Relaxed structures from a DFT study of the Σ5 (310)[001] symmetric tilt grain boundary in CsCl-type RhAl

They can include metastable forms and reference structures, such as a clean host or a free molecule. Learned potentials proposed many of the starting structures, and made any amorphous part.

One form of the boundary (RhAl), relaxed in r2SCAN:
{"group": "Pmma", "cell": {"a": 25.427, "b": 2.979, "c": 9.419}, "sites": [["Al", "2f", 0.25, 0.5, 0.0529], ["Al", "4j", 0.0189, 0.5, 0.8493], ["Al", "4j", 0.0553, 0.5, 0.5536], ["Al", "4j", 0.0939, 0.5, 0.2504], ["Al", "4j", 0.1298, 0.5, 0.9523], ["Al", "4j", 0.1738, 0.5, 0.6562], ["Al", "4j", 0.1988, 0.5, 0.3554], ["Rh", "2e", 0.25, 0, 0.5374], ["Rh", "4i", 0.0197, 0, 0.351], ["Rh", "4i", 0.0551, 0, 0.0512], ["Rh", "4i", 0.0918, 0, 0.7501], ["Rh", "4i", 0.1298, 0, 0.4581], ["Rh", "4i", 0.1683, 0, 0.1546], ["Rh", "4i", 0.1992, 0, 0.8594]]}

One form of the boundary (RhAl), relaxed in r2SCAN:
{"group": "Pmn2_1", "cell": {"a": 2.979, "b": 9.419, "c": 25.568}, "sites": [["Al", "2a", 0, 0.0275, 0.8866], ["Al", "2a", 0, 0.1294, 0.9992], ["Al", "2a", 0, 0.2333, 0.1103], ["Al", "2a", 0, 0.3247, 0.8489], ["Al", "2a", 0, 0.3423, 0.2201], ["Al", "2a", 0, 0.428, 0.9623], ["Al", "2a", 0, 0.5333, 0.0728], ["Al", "2a", 0, 0.6192, 0.8154], ["Al", "2a", 0, 0.6373, 0.1847], ["Al", "2a", 0, 0.7295, 0.9249], ["Al", "2a", 0, 0.8325, 0.0368], ["Al", "2a", 0, 0.9289, 0.7763], ["Al", "2a", 0, 0.9354, 0.1517], ["Rh", "2a", 0, 0.0702, 0.4623], ["Rh", "2a", 0, 0.1682, 0.7211], ["Rh", "2a", 0, 0.1778, 0.3502], ["Rh", "2a", 0, 0.2659, 0.6098], ["Rh", "2a", 0, 0.3686, 0.4995], ["Rh", "2a", 0, 0.4727, 0.3904], ["Rh", "2a", 0, 0.5637, 0.6448], ["Rh", "2a", 0, 0.5734, 0.2791], ["Rh", "2a", 0, 0.6702, 0.535], ["Rh", "2a", 0, 0.772, 0.4253], ["Rh", "2a", 0, 0.8568, 0.6835], ["Rh", "2a", 0, 0.8745, 0.3152], ["Rh", "2a", 0, 0.9686, 0.5736]]}

One form of the boundary (RhAl), relaxed in r2SCAN:
{"group": "Pmma", "cell": {"a": 25.427, "b": 2.979, "c": 9.419}, "sites": [["Al", "2e", 0.25, 0, 0.9471], ["Al", "4i", 0.0189, 0, 0.1507], ["Al", "4i", 0.0553, 0, 0.4464], ["Al", "4i", 0.0939, 0, 0.7496], ["Al", "4i", 0.1298, 0, 0.0477], ["Al", "4i", 0.1738, 0, 0.3438], ["Al", "4i", 0.1988, 0, 0.6446], ["Rh", "2f", 0.25, 0.5, 0.4626], ["Rh", "4j", 0.0197, 0.5, 0.649], ["Rh", "4j", 0.0551, 0.5, 0.9488], ["Rh", "4j", 0.0918, 0.5, 0.2499], ["Rh", "4j", 0.1298, 0.5, 0.5419], ["Rh", "4j", 0.1683, 0.5, 0.8454], ["Rh", "4j", 0.1992, 0.5, 0.1406]]}

One form of the boundary (56 Al and 56 Rh atoms), relaxed in r2SCAN:
112
Lattice="5.9571 0 0 2.9785 9.419 0 0 0 27.4033" pbc="T T T"
Rh 5.211 4.247 0.943
Al 3.725 8.955 0.932
Al 6.7 8.954 0.932
Rh 2.235 4.251 0.962
Rh 5.214 1.427 1.848
Rh 2.233 1.423 1.86
Al 3.726 6.137 1.902
Al 6.698 6.143 1.896
Al 6.697 3.327 2.85
Rh 5.209 8.017 2.804
Rh 8.193 8.03 2.78
Al 3.728 3.319 2.87
Al 0.747 0.523 3.798
Al 3.72 0.511 3.768
Rh 2.225 5.235 3.781
Rh 5.22 5.24 3.807
Rh 2.225 2.386 4.694
Rh 5.222 2.418 4.7
Al 3.708 7.143 4.763
Al 6.719 7.148 4.768
Rh 8.181 9.065 5.548
Al 3.686 4.303 5.648
Rh 5.218 8.994 5.583
Al 6.747 4.208 5.715
Al 3.735 1.563 6.597
Rh 2.242 6.282 6.573
Rh 0.753 1.572 7.113
Al 5.224 6.272 7.089
Al 8.236 8.918 7.971
Al 5.176 9.013 8.039
Rh 3.729 4.285 8.104
Rh 6.691 4.355 8.138
Al 2.218 2.433 8.924
Al 5.23 2.439 8.918
Rh 3.715 7.096 8.992
Rh 6.711 7.128 8.986
Rh 0.736 0.526 9.905
Rh 3.73 0.53 9.879
Al 2.236 5.232 9.889
Al 5.209 5.221 9.919
Al 5.218 8.028 10.817
Al 8.186 8.036 10.836
Rh 3.72 3.307 10.882
Rh 6.703 3.32 10.907
Al 2.237 1.428 11.785
Al 5.209 1.433 11.791
Rh 3.722 6.132 11.826
Rh 6.703 6.137 11.839
Rh 3.725 8.96 12.724
Rh 6.701 8.957 12.743
Al 2.235 4.246 12.755
Al 5.211 4.245 12.755
Rh 0.745 2.355 13.694
Rh 3.723 2.355 13.694
Al 2.234 7.064 13.694
Al 5.212 7.064 13.694
Al 2.236 0.465 14.634
Al 5.211 0.464 14.634
Rh 3.724 5.172 14.645
Rh 6.7 5.168 14.664
Rh 3.722 7.992 15.549
Al 2.237 3.276 15.598
Al 5.209 3.282 15.603
Rh 6.703 7.996 15.562
Rh 0.743 1.389 16.481
Rh 3.726 1.402 16.506
Al 2.239 6.092 16.552
Al 5.207 6.1 16.571
Rh 3.716 4.179 17.509
Rh 6.711 4.184 17.483
Al 5.215 8.908 17.469
Al 8.189 8.896 17.499
Rh 3.714 7.001 18.402
Rh 6.71 7.033 18.396
Al 2.217 2.271 18.47
Al 5.228 2.276 18.464
Rh 0.755 0.354 19.25
Rh 3.717 0.425 19.284
Al 5.249 5.116 19.349
Al 2.189 5.211 19.417
Rh 6.694 3.137 20.275
Al 5.2 7.856 20.299
Al 3.711 3.147 20.791
Rh 8.183 7.847 20.815
Al 3.76 0.406 21.74
Al 0.699 0.501 21.673
Rh 2.244 5.064 21.84
Rh 5.207 5.134 21.806
Al 3.706 6.98 22.62
Al 6.717 6.986 22.626
Rh 2.225 2.291 22.688
Rh 5.221 2.323 22.694
Al 3.726 4.198 23.62
Al 6.7 4.187 23.59
Rh 5.205 8.889 23.581
Rh 8.2 8.893 23.607
Al 0.75 1.383 24.538
Al 3.718 1.391 24.518
Rh 2.232 6.099 24.608
Rh 5.215 6.112 24.584
Rh 2.232 3.282 25.54
Rh 5.214 3.287 25.528
Al 3.726 7.986 25.492
Al 6.699 7.991 25.486
Rh 2.235 0.462 26.445
Rh 5.211 0.459 26.426
Al 3.725 5.174 26.456
Al 6.7 5.173 26.456
Al 0.745 2.355 27.396
Al 3.723 2.355 27.396
Rh 2.234 7.064 27.396
Rh 5.212 7.064 27.396

One form of the boundary (54 Al and 54 Rh atoms), relaxed in r2SCAN:
108
Lattice="5.9571 0 0 0 9.419 0 0 0 26.6956" pbc="T T T"
Al 1.496 0.045 0.696
Al 4.464 0.044 0.693
Rh 0 4.751 0.679
Rh 2.982 4.756 0.688
Rh 0.004 1.935 1.641
Rh 2.976 1.936 1.635
Al 1.494 6.642 1.634
Al 4.467 6.641 1.644
Al 4.463 3.827 2.611
Al 1.492 3.853 2.562
Rh 0.004 8.535 2.555
Rh 2.979 8.539 2.554
Al 4.466 0.999 3.536
Rh 0.002 5.731 3.517
Rh 2.979 5.716 3.474
Al 1.492 1.013 3.598
Rh 0.026 2.949 4.418
Rh 2.942 2.925 4.419
Al 1.442 7.592 4.482
Al 4.525 7.634 4.499
Rh 2.978 0.051 5.445
Rh 0.011 0.073 5.452
Al 1.454 4.764 5.531
Al 4.521 4.807 5.49
Al 4.45 2.009 6.065
Rh 2.985 6.654 6.108
Al 1.481 8.437 7.328
Al 4.473 8.488 7.342
Rh 5.937 3.677 7.366
Rh 2.998 3.766 7.352
Al 1.524 1.845 8.13
Rh 5.951 6.644 8.38
Al 4.456 1.93 8.577
Rh 2.975 6.632 8.586
Al 1.476 4.72 9.2
Al 4.479 4.729 9.216
Rh 0.018 0.037 9.275
Rh 2.964 0.03 9.292
Al 4.505 7.537 10.248
Rh 0.028 2.836 10.268
Rh 2.945 2.844 10.264
Al 1.449 7.524 10.255
Al 1.488 0.92 11.173
Al 4.467 0.917 11.19
Rh -0.001 5.618 11.213
Rh 2.976 5.621 11.253
Al 4.463 3.745 12.123
Al 1.491 3.758 12.152
Rh 2.977 8.448 12.16
Rh 5.956 8.447 12.168
Rh 0 1.852 13.079
Rh 2.975 1.851 13.072
Al 1.49 6.556 13.097
Al 4.465 6.552 13.087
Rh 0 4.668 14.027
Rh 2.976 4.663 14.036
Al 1.493 9.375 14.041
Al 4.461 9.374 14.044
Al 1.49 2.778 14.992
Al 4.463 2.777 14.982
Rh 2.982 7.483 14.983
Rh 5.953 7.484 14.989
Rh 2.978 0.88 15.901
Rh 5.953 0.884 15.903
Al 4.465 5.566 15.91
Al 1.494 5.592 15.959
Rh 2.978 3.703 16.822
Rh 5.955 3.688 16.865
Al 1.491 8.42 16.884
Al 4.465 8.406 16.946
Al 1.432 1.785 17.847
Al 4.515 1.827 17.83
Rh 3.015 6.494 17.767
Rh 5.931 6.47 17.765
Al 1.436 4.612 18.838
Rh 5.946 9.346 18.8
Rh 2.979 9.367 18.792
Al 4.503 4.655 18.879
Al 1.507 7.41 19.413
Rh 2.972 2.765 19.455
Al 1.485 0.931 20.689
Al 4.476 0.982 20.676
Rh 0.02 5.742 20.714
Rh 2.959 5.653 20.7
Al 4.433 7.574 21.478
Rh 0.006 2.775 21.728
Rh 2.982 2.787 21.934
Al 1.501 7.489 21.924
Al 4.481 4.699 22.548
Al 1.478 4.69 22.564
Rh 2.994 9.389 22.64
Rh 5.939 9.382 22.623
Al 1.452 1.882 23.595
Al 4.508 1.895 23.603
Rh 3.012 6.575 23.612
Rh 5.929 6.583 23.616
Al 1.49 8.502 24.538
Al 4.469 8.499 24.521
Rh 0.001 3.801 24.561
Rh 2.981 3.798 24.601
Rh 0.001 0.972 25.516
Rh 2.98 0.971 25.508
Al 1.494 5.674 25.471
Al 4.466 5.661 25.5
Al 1.492 2.867 26.435
Al 4.467 2.863 26.445
Rh 0 7.567 26.427
Rh 2.982 7.568 26.42

The boundary's supercell (78 Al and 78 Rh atoms), relaxed in r2SCAN:
156
Lattice="8.9356 0 0 0 9.419 0 0 0 25.4271" pbc="T T T"
Al 1.489 1.418 0.02
Al 4.468 1.418 0.02
Al 7.447 1.418 0.02
Rh 0 6.114 0.001
Rh 2.979 6.114 0.001
Rh 5.957 6.114 0.001
Rh 0 3.307 1
Rh 2.978 3.307 1
Rh 5.957 3.307 1
Al 1.489 8.003 0.981
Al 4.468 8.003 0.981
Al 7.446 8.003 0.981
Rh 0 0.486 1.903
Rh 2.979 0.486 1.903
Rh 5.957 0.485 1.903
Al 1.489 5.218 1.906
Al 4.468 5.218 1.906
Al 7.446 5.218 1.906
Rh 0 7.07 2.833
Rh 2.978 7.07 2.834
Rh 5.957 7.07 2.833
Al 1.489 2.363 2.889
Al 4.468 2.363 2.889
Al 7.446 2.363 2.889
Rh 0 4.322 3.799
Rh 2.979 4.322 3.799
Rh 5.957 4.322 3.799
Al 1.489 8.979 3.801
Al 4.468 8.978 3.801
Al 7.446 8.979 3.801
Rh 0 1.467 4.782
Rh 2.979 1.466 4.783
Rh 5.957 1.467 4.783
Al 1.489 6.187 4.923
Al 4.468 6.187 4.922
Al 7.446 6.187 4.923
Al 1.489 3.355 5.554
Al 4.468 3.356 5.554
Al 7.446 3.355 5.554
Rh 0 8.102 5.559
Rh 2.979 8.101 5.56
Rh 5.957 8.102 5.56
Al 1.489 0.497 6.857
Al 4.468 0.496 6.857
Al 7.446 0.497 6.857
Rh 0 5.064 6.858
Rh 2.978 5.065 6.859
Rh 5.957 5.065 6.858
Al 1.489 3.353 8.16
Al 4.468 3.354 8.16
Al 7.446 3.353 8.16
Rh 0 8.1 8.155
Rh 2.978 8.1 8.155
Rh 5.957 8.1 8.155
Al 1.489 6.185 8.794
Al 4.468 6.185 8.794
Al 7.446 6.185 8.794
Rh 0 1.464 8.932
Rh 2.979 1.464 8.933
Rh 5.957 1.464 8.932
Rh 0 4.319 9.915
Rh 2.978 4.32 9.915
Rh 5.957 4.319 9.915
Al 1.489 8.976 9.913
Al 4.468 8.976 9.914
Al 7.446 8.976 9.914
Al 1.489 2.36 10.825
Al 4.468 2.36 10.825
Al 7.446 2.36 10.825
Rh 0 7.067 10.881
Rh 2.978 7.067 10.881
Rh 5.957 7.067 10.881
Rh 0 0.483 11.812
Rh 2.978 0.483 11.812
Rh 5.957 0.483 11.812
Al 1.489 5.215 11.808
Al 4.468 5.215 11.808
Al 7.446 5.215 11.808
Rh 0 3.305 12.714
Rh 2.979 3.305 12.714
Rh 5.957 3.304 12.714
Al 1.489 8 12.734
Al 4.468 8.001 12.734
Al 7.447 8.001 12.734
Al 1.489 1.416 13.695
Al 4.468 1.416 13.695
Al 7.446 1.416 13.695
Rh 0 6.111 13.714
Rh 2.979 6.112 13.714
Rh 5.957 6.112 13.714
Al 1.489 4.201 14.62
Al 4.468 4.201 14.62
Al 7.447 4.201 14.62
Rh 0 8.933 14.616
Rh 2.979 8.934 14.616
Rh 5.957 8.933 14.616
Rh 0 2.349 15.547
Rh 2.979 2.349 15.547
Rh 5.957 2.349 15.547
Al 1.489 7.056 15.603
Al 4.468 7.056 15.603
Al 7.446 7.056 15.603
Al 1.49 0.44 16.514
Al 4.468 0.441 16.514
Al 7.446 0.44 16.514
Rh 0 5.097 16.513
Rh 2.979 5.097 16.513
Rh 5.957 5.097 16.513
Rh 0 7.952 17.496
Rh 2.979 7.952 17.496
Rh 5.957 7.953 17.496
Al 1.489 3.232 17.636
Al 4.468 3.232 17.636
Al 7.447 3.232 17.636
Rh 0 1.317 18.273
Rh 2.979 1.317 18.273
Rh 5.957 1.318 18.273
Al 1.489 6.064 18.267
Al 4.468 6.063 18.267
Al 7.446 6.064 18.267
Rh 0 4.355 19.572
Rh 2.978 4.354 19.572
Rh 5.957 4.354 19.572
Al 1.489 8.922 19.571
Al 4.468 8.923 19.571
Al 7.446 8.922 19.571
Rh 0 1.319 20.868
Rh 2.979 1.319 20.869
Rh 5.957 1.319 20.869
Al 1.49 6.066 20.874
Al 4.468 6.065 20.874
Al 7.446 6.066 20.874
Al 1.489 3.234 21.507
Al 4.468 3.234 21.507
Al 7.447 3.234 21.507
Rh 0 7.955 21.646
Rh 2.979 7.955 21.646
Rh 5.957 7.955 21.646
Al 1.489 0.443 22.627
Al 4.468 0.443 22.627
Al 7.447 0.443 22.627
Rh 0 5.099 22.629
Rh 2.979 5.1 22.629
Rh 5.957 5.099 22.629
Al 1.489 7.059 23.539
Al 4.468 7.059 23.539
Al 7.446 7.059 23.539
Rh 0 2.352 23.595
Rh 2.979 2.352 23.595
Rh 5.957 2.352 23.595
Al 1.489 4.204 24.522
Al 4.468 4.204 24.522
Al 7.447 4.204 24.522
Rh 0 8.936 24.525
Rh 2.979 8.936 24.526
Rh 5.957 8.936 24.525

The cleaved cell (26 Al and 26 Rh atoms), relaxed in r2SCAN:
52
Lattice="2.9785 0 0 0 9.419 0 0 0 38.4271" pbc="T T F"
Al 1.491 0.331 7.345
Rh 0.002 5.222 7.37
Al 1.491 3.404 8.068
Rh 0.002 8.049 8.21
Rh 0.002 1.508 9
Al 1.491 6.159 9.072
Al 1.491 8.962 10.02
Rh 0.002 4.253 10.064
Al 1.491 2.373 10.942
Rh 0.002 7.069 11.008
Rh 0.002 0.491 11.889
Al 1.491 5.187 11.919
Rh 0.002 3.299 12.845
Al 1.491 8.011 12.86
Al 1.491 1.422 13.805
Rh 0.002 6.116 13.824
Al 1.491 4.209 14.741
Rh 0.002 8.946 14.719
Rh 0.002 2.357 15.663
Al 1.491 7.064 15.712
Al 1.491 0.458 16.624
Rh 0.002 5.111 16.63
Rh 0.002 7.971 17.599
Al 1.491 3.248 17.747
Rh 0.002 1.33 18.392
Al 1.491 6.082 18.383
Rh 0.002 4.369 19.689
Al 1.491 8.922 19.684
Rh 0.002 1.339 20.971
Al 1.491 6.086 20.989
Al 1.491 3.254 21.626
Rh 0.002 7.978 21.761
Al 1.491 0.465 22.737
Rh 0.002 5.122 22.745
Rh 0.002 2.368 23.704
Al 1.491 7.073 23.657
Al 1.491 4.219 24.636
Rh 0.002 8.951 24.63
Al 1.491 1.433 25.555
Rh 0.002 6.123 25.551
Rh 0.002 3.321 26.544
Al 1.491 8.019 26.504
Rh 0.002 0.487 27.428
Al 1.491 5.205 27.471
Rh 0.002 7.082 28.349
Al 1.491 2.371 28.413
Al 1.491 8.995 29.348
Rh 0.002 4.338 29.418
Rh 0.002 1.463 30.229
Al 1.491 6.233 30.345
Rh 0.002 8.051 31.044
Al 1.491 3.17 31.082

The cleaved cell (26 Al and 26 Rh atoms), relaxed in r2SCAN:
52
Lattice="2.9785 0 0 0 9.419 0 0 0 38.4271" pbc="T T F"
Al 1.491 3.198 6.478
Rh 0.002 1.386 7.319
Al 1.491 8.9 8.09
Rh 0.002 4.241 8.177
Al 1.491 2.381 9.098
Rh 0.002 7.118 9.109
Al 1.491 5.233 9.955
Rh 0.002 0.49 10.066
Al 1.491 7.987 10.921
Rh 0.002 3.317 10.989
Al 1.491 1.418 11.916
Rh 0.002 6.1 11.954
Rh 0.002 8.927 12.837
Al 1.491 4.206 12.85
Rh 0.002 2.347 13.799
Al 1.491 7.051 13.809
Al 1.491 0.439 14.724
Rh 0.002 5.093 14.761
Rh 0.002 7.953 15.711
Al 1.491 3.22 15.856
Rh 0.002 1.298 16.516
Al 1.491 6.065 16.497
Rh 0.002 4.334 17.8
Al 1.491 8.882 17.79
Rh 0.002 1.294 19.086
Al 1.491 6.041 19.103
Al 1.491 3.213 19.735
Rh 0.002 7.934 19.882
Al 1.491 0.421 20.855
Rh 0.002 5.079 20.861
Rh 0.002 2.322 21.816
Al 1.491 7.028 21.774
Al 1.491 4.173 22.748
Rh 0.002 8.909 22.759
Al 1.491 1.388 23.669
Rh 0.002 6.081 23.673
Rh 0.002 3.259 24.638
Al 1.491 7.975 24.623
Rh 0.002 0.455 25.573
Al 1.491 5.148 25.572
Rh 0.002 7.044 26.492
Al 1.491 2.326 26.55
Rh 0.002 4.201 27.427
Al 1.491 8.965 27.454
Al 1.491 6.1 28.384
Rh 0.002 1.443 28.487
Rh 0.002 8.014 29.246
Al 1.491 3.325 29.455
Rh 0.002 5.219 30.168
Al 1.491 0.409 30.317
Al 1.491 6.958 31.19
Rh 0.002 8.761 31.95
